Relaxed structures: amorphous Si31Se50Te19

A learned potential made each cell by melting and quenching, and DFT then relaxed it at 0 K.

A cell of the glass, with its volume free (50 Se, 31 Si and 19 Te atoms), relaxed in r2SCAN+rVV10:
100
Lattice="14.8942 0 0 0 14.8942 0 0 0 14.8942" pbc="T T T"
Se 14.818 11.427 0.084
Te 8.513 7.185 0.184
Si 2.679 5.208 0.634
Se 3.51 10.743 0.699
Se 11.353 11.298 0.683
Te 2.024 14.504 0.816
Te 0.793 6.721 1.154
Si 3.935 12.936 1.234
Te 13.822 2.25 1.39
Se 7.795 10.901 1.446
Si 8.345 8.804 2.075
Se 7.003 4.564 2.22
Te 10.056 2.331 2.289
Se 3.14 4.008 2.548
Te 13.214 14.017 2.726
Si 5.019 5.057 3.27
Se 4.727 7.449 3.295
Se 4.754 13.095 3.341
Si 12.318 2.759 3.391
Se 10.19 8.301 3.453
Se 13.297 10.029 3.49
Se 1.318 11.508 3.502
Si 8.191 3.244 3.728
Te 7.286 7.968 4.144
Si 14.046 12.172 4.089
Se 12.601 4.848 4.324
Si 11.257 10.078 4.469
Si 2.802 12.841 4.542
Te 6.714 1.398 4.618
Se 10.352 12.161 4.616
Se 1.681 7.01 5.116
Te 12.949 1.235 5.293
Se 4.866 4.784 5.528
Si 3.908 6.872 5.458
Se 2.135 14.828 5.487
Se 8.868 4.271 5.645
Si 13.329 3.605 6.128
Se 3.474 11.661 6.378
Se 13.779 12.47 6.4
Se 0.707 3.675 6.495
Si 7.667 2.562 6.609
Si 11.582 11.835 6.557
Se 11.318 9.565 6.703
Se 4.822 8.331 6.943
Si 1.059 5.846 7.029
Se 7.366 11.581 7.016
Si 3.054 13.709 7.259
Se 9.037 1.311 7.955
Se 5.05 14.595 8.001
Se 6.097 3.232 8.141
Te 12.16 4.641 8.133
Te 1.19 9.293 8.232
Te 14.198 7.152 8.264
Se 2.845 5.62 8.446
Se 10.802 12.98 8.363
Si 3.224 7.879 8.583
Si 6.043 12.608 8.59
Si 8.87 11.787 8.74
Se 13.913 1.192 8.832
Se 1.576 13.461 8.992
Si 7.839 2.541 9.447
Se 4.382 11.293 9.498
Te 1.495 1.027 9.552
Te 7.464 8.501 9.712
Si 13.125 3.064 9.907
Te 8.729 4.84 9.912
Se 9.572 9.934 9.862
Se 7.597 13.019 10.181
Se 4.138 7.904 10.693
Si 5.521 9.727 10.696
Se 7.299 1.246 11.223
Se 11.438 2.189 11.171
Se 14.789 3.952 11.223
Se 5.512 4.604 11.601
Si 10.361 4.14 11.68
Se 11.704 6 11.787
Se 12.604 11.105 11.928
Se 0.541 8.637 12.327
Se 2.631 12.319 12.301
Te 14.518 14.552 12.425
Si 6.869 3.022 12.587
Si 13.591 5.129 12.824
Se 5.967 10.258 12.85
Se 9.295 12.557 13.115
Se 9.176 8.971 13.345
Si 13.939 9.991 13.43
Si 11.562 12.366 13.543
Si 4.449 4.205 13.565
Te 9.002 3.672 13.74
Si 4.346 11.643 13.675
Se 2.206 3.81 13.772
Si 14.609 7.043 13.782
Se 12.402 14.446 13.849
Si 1.093 13.059 13.871
Se 5.522 2.33 14.295
Si 9.338 10.851 14.623
Se 5.564 13.381 14.57
Te 12.384 4.204 14.84
Se 4.625 6.149 14.781
Te 12.672 8.291 14.784

A cell of the glass, with its volume free (50 Se, 31 Si and 19 Te atoms), relaxed in r2SCAN+rVV10:
100
Lattice="15.0767 0 0 0 15.0767 0 0 0 15.0767" pbc="T T T"
Si 4.099 14.677 0.024
Se 9.243 1.827 0.296
Se 10.831 5.085 0.28
Si 10.931 7.392 0.408
Se 5.1 6.222 0.901
Se 12.949 8.067 1.265
Si 4.9 11.712 1.313
Si 7.493 2.752 1.449
Si 2.862 6.08 1.42
Te 9.006 8.572 1.52
Se 5.888 9.658 1.454
Si 11.106 1.406 1.61
Te 0.62 14.595 1.569
Si 5.813 14.899 1.568
Se 6.681 12.918 2.17
Te 11.612 14.071 2.171
Si 10.206 4.657 2.437
Se 2.023 7.967 2.423
Se 14.113 4.899 2.486
Se 7.911 4.664 2.6
Te 2.918 3.951 2.723
Se 3.171 11.46 2.766
Se 6.422 1.432 3.014
Si 12.934 6.74 3.134
Si 2.159 13.467 3.184
Se 11.049 2.751 3.44
Se 10.78 6.33 3.897
Si 1.275 7.217 4.452
Si 10.895 13.881 4.546
Se 3.372 14.876 4.513
Se 0.495 12.783 4.622
Te 14.462 3.696 4.723
Si 1.613 4.882 4.658
Se 5.527 6.829 4.764
Se 11.289 11.628 4.845
Te 14.016 7.977 5.026
Se 8.765 14.449 5.127
Si 1.676 14.229 5.936
Se 12.052 0.078 6.078
Se 2.358 8.324 6.163
Si 3.89 6.668 6.383
Se 2.867 4.627 6.543
Si 6.743 6.414 6.636
Se 7.656 4.321 6.659
Se 0.518 0.934 6.788
Si 10.001 14.779 7.033
Se 8.595 7.651 7.122
Si 11.616 11.749 7.103
Se 11.415 5.041 7.274
Si 9.252 5.543 7.747
Se 13.761 12.309 7.663
Se 6.291 14.693 7.732
Se 2.414 13.268 7.871
Se 11.495 9.661 8.027
Se 9.404 1.599 8.169
Se 5.159 6.783 8.263
Se 10.044 12.899 8.32
Se 3.519 1.794 8.423
Si 1.818 0.281 8.564
Te 5.947 11.073 8.944
Si 13.416 10.464 8.98
Se 15.024 8.865 9.106
Si 7.593 0.716 9.219
Se 0.772 3.807 9.356
Si 11.393 4.592 9.532
Si 6.077 13.377 9.618
Te 12.215 2.264 10.039
Se 9.245 5.181 10.019
Se 6.561 2.45 10.319
Si 4.546 1.376 10.405
Te 3.876 9.398 10.425
Se 0.792 0.247 10.601
Si 14.012 3.863 10.735
Se 12.898 5.841 10.738
Se 7.987 14.143 10.732
Te 2.662 6.776 11.047
Se 4.389 14.241 10.982
Si 1.371 2.427 11.067
Si 0.071 9.84 11.186
Se 13.243 11.123 11.168
Te 2.06 11.351 11.272
Se 3.461 2.643 11.986
Te 10.822 14.265 12.432
Se 15.058 3.244 12.678
Te 7.868 11.076 13.045
Te 14.753 8.444 13.225
Si 1.957 7.383 13.301
Se 6.787 7.769 13.256
Se 10.607 8.113 13.331
Te 13.12 14.541 13.865
Te 6.315 0.598 14.115
Si 8.604 8.935 14.131
Se 3.185 9.066 14.324
Se 4.22 12.527 14.351
Te 9.164 13.095 14.356
Se 1.677 5.528 14.641
Te 2.098 0.975 14.761
Se 5.977 3.097 14.821
Si 5.197 8.202 14.87
Te 12.887 1.984 14.976

A cell of the glass, with its volume free (50 Se, 31 Si and 19 Te atoms), relaxed in r2SCAN+rVV10:
100
Lattice="14.9467 0 0 0 14.9467 0 0 0 14.9467" pbc="T T T"
Te 11.664 3.908 0.01
Te 7.961 9.547 0.01
Si 13.48 8.013 0.086
Te 13.732 0.219 0.366
Se 1.002 3.707 0.685
Se 4.693 6.82 0.672
Si 6.335 5.211 0.955
Si 10.199 9.201 1.158
Se 11.547 11.048 1.448
Se 9.917 14.467 1.521
Si 0.327 9.682 1.692
Se 5.351 3.334 1.862
Si 11.892 0.501 2.054
Te 6.41 10.147 2.194
Si 11.672 2.8 2.33
Se 13.864 7.945 2.309
Si 5.78 7.709 2.461
Se 2.353 9.244 2.468
Se 7.549 6.283 2.607
Te 14.794 12.065 2.57
Si 0.413 3.385 2.876
Te 9.419 3.515 3.049
Se 1.08 1.212 3.21
Se 10.028 8.514 3.336
Se 13.233 3.987 3.476
Si 11.078 10.532 3.61
Si 9.984 14.009 3.769
Te 1.785 5.003 4.208
Se 12.153 14.698 4.203
Se 9.495 11.931 4.528
Se 5.026 7.163 4.585
Se 8.241 0.078 4.841
Te 3.337 12.754 4.838
Si 14.608 11.175 4.858
Te 1.114 8.936 5.022
Si 9.104 2.158 5.159
Se 12.622 10.092 5.273
Si 1.543 1.238 5.46
Te 3.964 9.196 5.614
Se 3.688 1.962 5.882
Se 13.326 5.951 6.174
Si 1.634 13.98 6.24
Se 7.549 3.354 6.348
Si 0.336 4.734 6.255
Se 14.67 12.728 6.545
Se 10.882 2.191 6.576
Se 6.432 10.89 6.573
Te 14.733 2.354 6.842
Si 4.75 12.428 6.909
Se 0.124 9.213 7.598
Se 5.897 14.262 7.553
Si 4.107 0.738 7.792
Si 9.358 3.437 7.754
Si 14.383 7.088 7.846
Te 9.23 9.146 7.757
Se 10 5.634 7.925
Se 1.394 5.885 7.922
Se 5.302 7.761 8.349
Se 2.242 14.487 8.411
Si 5.466 10.049 8.541
Se 3.564 11.31 8.538
Se 12.592 10.652 9.301
Se 5.026 1.996 9.409
Se 12.399 3.201 9.425
Si 11.591 5.347 9.555
Si 10.362 10.431 9.56
Se 8.675 2.48 9.721
Te 3.091 3.652 9.694
Se 13.46 14.248 9.671
Se 13.076 7.069 9.76
Se 9.761 12.664 9.781
Si 8.01 8.806 9.975
Se 6.729 6.96 10.162
Si 11.974 12.62 10.286
Se 6.64 10.612 10.376
Si 10.594 3.007 10.846
Se 1.02 11.649 11.068
Se 9.773 9.115 11.387
Si 14.483 13.343 11.529
Se 10.56 5.173 11.623
Se 4.331 13.793 11.577
Se 2.555 3.194 12.096
Te 10.808 0.929 12.275
Si 2.339 13.01 12.348
Se 14.175 3.042 12.53
Se 0.917 14.84 12.5
Te 12.436 12.503 12.759
Te 4.88 4.165 12.967
Se 14.445 6.497 13.579
Si 12.629 1.844 13.697
Si 4.651 13.906 13.875
Te 7.522 1.435 14.028
Se 7.589 4.735 14.12
Si 14.178 4.403 14.378
Se 14.735 9.836 14.412
Te 3.069 12.026 14.542
Te 7.024 13.648 14.54
Se 11.237 7.8 14.579
Si 5.291 2.374 14.718
Se 3.671 0.767 14.912

A cell of the glass, with its volume free (50 Se, 31 Si and 19 Te atoms), relaxed in r2SCAN+rVV10:
100
Lattice="14.8089 0 0 0 14.8089 0 0 0 14.8089" pbc="T T T"
Te 5.45 8.082 0.143
Si 1.416 10.25 0.082
Te 5.16 4.429 0.166
Te 10.629 14.179 0.162
Se 0.841 3.528 0.59
Se 14.015 10.586 0.619
Se 9.161 6.891 1.001
Te 0.291 14.335 0.982
Se 5.618 12.093 1.468
Te 9.186 3.3 1.636
Si 8.926 9.024 1.725
Si 6.624 3.61 1.872
Si 4.17 1.182 2.137
Se 2.332 10.478 2.174
Si 0.118 10.047 2.649
Se 6.342 1.427 2.712
Si 8.86 5.483 2.811
Se 10.909 9.45 2.772
Se 8.849 12.692 2.833
Se 3.113 14.074 2.929
Se 14.618 7.81 2.982
Se 7.138 9.157 3.147
Si 6.961 11.435 3.181
Se 2.923 2.774 3.252
Se 12.349 12.844 3.419
Se 6.729 5.258 3.547
Si 10.539 11.481 3.759
Si 2.192 0.861 4.26
Se 14.745 0.695 4.356
Se 11.482 2.456 4.404
Se 10.252 6.012 4.546
Te 14.064 11.361 4.63
Se 14.371 4.818 5.017
Te 1.3 8.029 5.055
Se 5.937 12.158 5.1
Si 10.205 3.956 5.593
Si 12.978 3.221 5.98
Se 10.413 11.378 6.041
Se 8.054 3.33 6.107
Se 3.301 0.642 6.252
Si 14.503 6.619 6.41
Si 14.385 1.423 6.51
Te 8.815 9.461 6.528
Si 6.629 10.687 6.706
Se 12.643 7.791 7.122
Te 4.961 8.795 7.092
Te 2.501 13.152 7.059
Se 13.153 14.45 7.313
Se 11.5 4.106 7.471
Se 9.798 0.453 7.645
Si 8.308 2.129 8.04
Te 6.235 0.752 8.15
Si 1.182 1.757 8.21
Se 0.659 6.198 8.447
Te 2.941 3.496 8.663
Se 6.354 11.872 8.655
Se 5.98 5.539 8.961
Si 13.586 7.284 9.142
Si 1.806 14.466 9.104
Se 10.246 12.128 9.172
Si 5.211 9.998 9.281
Si 13.432 0.269 9.493
Se 14.192 2.414 9.574
Si 4.561 1.82 9.698
Si 9.917 14.336 9.741
Se 8.945 3.309 9.9
Se 3.204 10.611 10.178
Se 12.061 5.928 10.264
Se 0.113 13.534 10.35
Te 10.314 8.405 10.542
Se 14.256 8.958 10.524
Si 6.954 4.208 10.562
Se 3.537 14.767 10.59
Se 6.683 8.935 10.691
Se 11.646 0.43 10.918
Si 5.894 6.817 10.869
Te 9.523 11.059 11.372
Te 8.025 14.405 11.428
Se 3.718 6.78 11.539
Se 5.465 2.787 11.568
Si 12.374 8.975 11.865
Se 0.518 5.375 12.028
Se 7.444 5.756 12.167
Si 13.109 5.747 12.341
Si 3.759 10.598 12.413
Se 0.867 1.665 12.451
Te 11.915 11.285 12.778
Se 5.739 11.682 12.808
Si 3.695 8.378 13.206
Si 14.765 3.558 13.309
Se 12.465 3.804 13.309
Se 2.094 11.84 13.399
Te 9.057 1.098 13.523
Se 12.575 7.534 13.639
Te 13.145 14.637 13.859
Se 1.553 8.155 13.992
Te 3.923 0.901 14.472
Si 1.499 1.445 14.653
Se 8.599 10.36 14.676
Si 6.28 10.5 14.722

A cell of the glass, with its volume free (50 Se, 31 Si and 19 Te atoms), relaxed in r2SCAN+rVV10:
100
Lattice="14.8729 0 0 0 14.8729 0 0 0 14.8729" pbc="T T T"
Se 13.592 3.622 0.378
Si 3.09 0.652 0.563
Se 9.723 3.69 0.551
Se 2.997 2.969 0.917
Si 8.963 8.198 0.867
Se 7.097 12.321 0.917
Si 9.996 14.142 1.613
Te 3.731 7.034 1.79
Se 8.248 0.691 1.942
Si 11.906 9.297 2.007
Se 11.748 0.623 2.087
Se 10.716 7.328 2.065
Si 10.028 2.133 2.267
Se 7.377 9.074 2.255
Te 5.746 5.278 2.415
Se 3.676 14.241 2.383
Se 1.634 11.419 2.704
Se 0.371 1.184 2.781
Se 13.941 8.622 2.839
Si 1.829 2.936 2.91
Se 9.518 12.422 3.094
Se 0.845 4.973 3.22
Si 6.874 7.239 3.52
Si 11.231 10.969 3.502
Se 13.099 12.25 3.74
Si 14.653 10.582 3.755
Si 2.188 0.319 3.856
Se 10.142 3.347 4.104
Se 3.16 2.243 4.626
Se 8.437 6.32 4.947
Si 2.093 11.807 4.902
Se 5.41 8.119 5.07
Te 12.485 5.855 5.283
Se 4.313 11.416 5.262
Si 14.84 4.92 5.367
Te 10.259 9.602 5.368
Se 1.477 13.91 5.586
Te 8.696 1.434 5.702
Se 0.664 10.302 5.873
Se 12.436 0.119 6.104
Se 14.742 2.805 6.185
Si 6.559 6.531 6.218
Te 5.238 4.439 6.348
Se 5.228 0.075 6.545
Se 1.337 6.261 6.619
Si 10.726 1.265 7.116
Se 12.812 7.622 7.117
Te 10.054 11.688 7.169
Te 7.539 14.215 7.376
Si 4.232 11.1 7.533
Se 11.276 3.363 7.868
Si 13.529 3.093 8.113
Se 3.751 8.864 8.081
Si 14.558 6.611 8.165
Se 7.374 7.505 8.223
Se 6.393 11.183 8.32
Si 12.718 14.547 8.324
Se 3.052 2.383 8.532
Si 4.842 0.904 8.604
Si 4.873 3.724 8.731
Te 2.652 12.615 8.798
Se 13.76 12.585 8.817
Si 5.798 9.119 8.986
Se 10.529 14.788 9.012
Te 11.726 11.064 9.212
Se 14.117 1.21 9.312
Se 0.56 8.337 9.381
Se 6.484 2.276 9.462
Se 14.195 4.79 9.525
Te 4.337 5.62 10.281
Si 6.637 6.557 10.323
Te 4.434 14.006 10.326
Te 8.645 5.208 10.984
Se 6.284 8.652 11.182
Te 13.719 8.687 11.264
Se 2.551 9.884 11.587
Se 9.83 8.886 12.143
Te 7.218 12.318 12.12
Te 1.144 2.064 12.437
Se 1.693 13.21 12.415
Se 11.88 2.193 12.558
Si 0.918 8.734 12.721
Si 9.554 6.7 12.816
Se 11.656 5.934 13.24
Te 1.539 6.348 13.197
Si 2.29 11.267 13.386
Si 13.836 1.926 13.704
Si 1.331 0.035 13.927
Te 5.119 0.45 13.905
Te 4.045 7.144 13.964
Si 5.675 12.851 14.062
Si 11.588 3.803 14.176
Si 8.69 11.964 14.164
Si 9.828 9.844 14.252
Se 10.326 13.553 14.299
Se 7.957 6.607 14.441
Se 0.735 10.075 14.576
Se 14.02 14.681 14.558
Se 12.057 10.134 14.75
Se 4.102 11.343 14.753

A cell of the glass, with its volume free (50 Se, 31 Si and 19 Te atoms), relaxed in r2SCAN+rVV10:
100
Lattice="14.8468 0 0 0 14.8468 0 0 0 14.8468" pbc="T T T"
Se 2.794 6.429 0.051
Se 4.509 9.217 0.248
Se 3.036 12.541 0.402
Te 0.227 3.398 0.6
Se 8.324 0.762 0.728
Se 4.306 3.327 0.802
Si 4.745 5.581 0.924
Si 1.149 11.445 1.085
Se 8.289 11.806 1.061
Se 11.544 6.086 1.547
Se 8.458 4.51 1.66
Se 0.067 6.672 1.746
Se 8.432 8.22 1.729
Si 8.775 13.759 2.111
Se 14.571 12.896 2.163
Si 9.483 6.374 2.478
Se 2.065 9.916 2.549
Si 13.035 6.857 3.02
Te 2.723 0.375 3.091
Se 5.209 6.265 3.073
Si 0.504 8.429 3.19
Se 10.661 13.408 3.392
Se 13.166 9.089 3.496
Se 6.909 13.962 3.459
Se 10.343 2.104 3.608
Se 6.326 2.454 3.569
Si 8.43 3.352 3.607
Se 1.486 4.128 4.005
Si 0.902 13.73 3.969
Te 5.373 10.216 4.189
Si 5.308 4.357 4.395
Se 9.443 6.789 4.722
Se 14.238 0.411 4.845
Se 13.068 5.464 4.824
Si 10.081 0.199 4.875
Se 1.438 7.735 5.158
Si 3.255 3.594 5.322
Si 0.443 5.681 5.337
Si 8.583 4.791 5.443
Te 4.424 12.44 5.45
Si 7.91 14.475 5.472
Te 3.278 1.12 5.689
Se 12.973 11.79 5.674
Te 1.733 12.061 5.718
Se 6.46 5.031 6.282
Si 13.172 13.957 6.348
Te 6.196 8.906 6.457
Se 6.937 1.247 6.764
Se 11.215 0.169 6.859
Se 7.881 12.738 6.994
Te 10.155 3.772 7.115
Te 3.241 4.718 7.59
Se 11.929 7.282 7.677
Te 0.507 4.985 7.751
Te 3.814 8.78 7.798
Si 13.312 11.502 7.946
Si 6.914 14.375 8.273
Se 14.078 13.613 8.43
Si 10.298 5.862 8.48
Te 14.786 9.577 8.547
Te 7.988 6.781 8.899
Te 4.537 13.715 8.897
Se 11.371 10.874 8.979
Si 12.459 8.866 9.267
Se 5.596 2.592 9.868
Se 8.245 14.799 10.1
Te 4.641 10.238 10.156
Se 1.988 0.948 10.26
Se 9.258 8.472 10.308
Si 4.287 0.796 10.524
Se 10.894 5.011 10.515
Se 13.974 3.155 11.232
Si 6.925 1.389 11.325
Te 4.995 7.686 11.264
Se 12.229 14.802 11.385
Si 10.647 7.063 11.475
Se 12.637 8.198 11.452
Si 1.168 2.315 11.88
Te 1.889 10.4 12.107
Se 2.705 3.889 12.309
Se 9.376 12.36 12.333
Se 8.396 2.678 12.512
Se 5.454 11.746 12.55
Se 5.237 0.461 12.575
Si 12.967 1.671 12.658
Si 10.68 14.099 12.934
Se 7.755 9.539 13.306
Se 9.879 6.368 13.502
Si 5.852 8.235 13.547
Si 9.639 1.172 13.748
Si 3.767 10.967 13.708
Te 0.337 0.998 13.992
Te 14.677 10.483 14.069
Se 11.528 2.509 14.213
Se 6.377 6.082 14.223
Si 10.05 11.717 14.448
Si 9.298 8.379 14.468
Se 11.147 9.726 14.524
Si 2.48 4.207 14.58
Se 11.656 13.307 14.841
